Relaxed surfaces of Zr7Ca2O16 (R-3)

Miller indices refer to the conventional cell with roughly a = 6.4 Å, c = 26.6 Å. A slab's termination, or an adsorbate's site, needn't be the most stable one. Unless it was free, the lattice is the bulk crystal's, which may come from another functional.

A (2-1-13) slab (8 Ca, 64 O and 28 Zr atoms), relaxed in r2SCAN:
100
Lattice="9.5725 0 0 2.1181 10.8243 0 0 0 25.9792" pbc="T T F"
O 9.18 1.855 7.523
O 10.586 9.187 7.527
O 4.019 10.246 7.474
O 2.633 3.095 7.739
O 5.244 0.834 7.798
O 5.728 4.998 7.919
O 3.452 6.93 8.007
O 6.445 7.809 8.041
Zr 2.126 10.784 8.188
Zr 3.828 4.764 8.439
Ca 6.867 2.335 8.512
Zr 4.655 8.617 8.483
Ca 8.194 9.596 8.488
Zr 0.696 3.224 8.564
Zr 1.509 7.533 8.638
Zr 3.565 1.258 8.651
O 8.432 4.247 8.688
Zr 7.367 6.034 8.653
O 9.039 7.292 8.871
O 1.708 5.241 8.972
O 4.603 2.938 9.314
O 5.843 10.114 9.35
O 7.945 0.351 9.473
O 1.355 1.331 9.451
O 2.667 9.151 9.514
O 4.039 5.094 10.468
O 0.751 3.523 10.616
O 7.085 6.008 10.603
O 4.735 8.108 10.631
O 1.525 7.202 10.666
O 3.63 1.253 11.023
O 8.02 9.927 10.952
O 6.54 2.242 11.056
Zr 1.909 5.208 11.175
Zr 4.684 3.051 11.375
Zr 6.027 9.86 11.354
Zr 7.496 0.404 11.463
Zr 1.507 1.773 11.542
Ca 8.875 7.636 11.534
Ca 8.155 3.999 11.579
Zr 2.76 8.59 11.607
Zr 5.387 6.43 11.808
O 9.102 1.654 12.047
O 10.526 9.407 12.042
O 3.959 10.38 11.974
O 2.707 3.509 12.263
O 6.601 8.05 12.286
O 5.781 4.492 12.356
O 9.917 5.539 12.387
O 3.333 6.603 12.468
O 6.239 10.255 13.511
O 7.11 0.495 13.593
O 1.674 1.542 13.623
O 4.748 2.525 13.716
O 2.971 8.808 13.693
O 7.924 4.38 13.933
O 8.619 7.451 13.937
O 5.613 6.478 14.005
Zr 4.186 10.428 14.172
Ca 8.872 2.035 14.401
Zr 5.948 4.261 14.437
Zr 6.812 8.268 14.373
Ca 10.27 9.222 14.446
Zr 9.531 5.63 14.517
Zr 2.771 2.983 14.604
Zr 3.546 6.998 14.625
Zr 5.545 0.825 14.804
O 0.914 3.792 14.924
O 3.824 4.78 14.957
O 1.552 6.931 15.027
O 4.837 8.75 15.349
O 8.048 9.656 15.313
O 0.37 0.025 15.376
O 6.703 2.511 15.363
O 3.415 0.94 15.511
O 6.1 4.703 16.528
O 9.081 5.683 16.506
O 6.905 7.707 16.465
O 3.73 6.744 16.629
O 2.852 3.096 16.665
O 5.746 0.793 17.007
O 10.106 9.566 17.109
Zr 0.088 -0.001 17.326
O 8.594 1.787 17.292
Zr 3.889 4.775 17.328
Zr 8.064 9.325 17.341
Zr 6.759 2.809 17.416
Zr 3.627 1.27 17.54
Ca 10.159 3.699 17.467
Ca 10.951 7.262 17.491
Zr 4.918 8.242 17.496
Zr 7.447 6.074 17.791
O 3.128 9.049 17.938
O 6.121 9.928 17.972
O 1.726 1.036 18.06
O 4.821 2.938 18.24
O 2.21 5.2 18.181
O 7.847 4.179 18.457
O 5.553 6.612 18.505
O 8.559 7.671 18.452
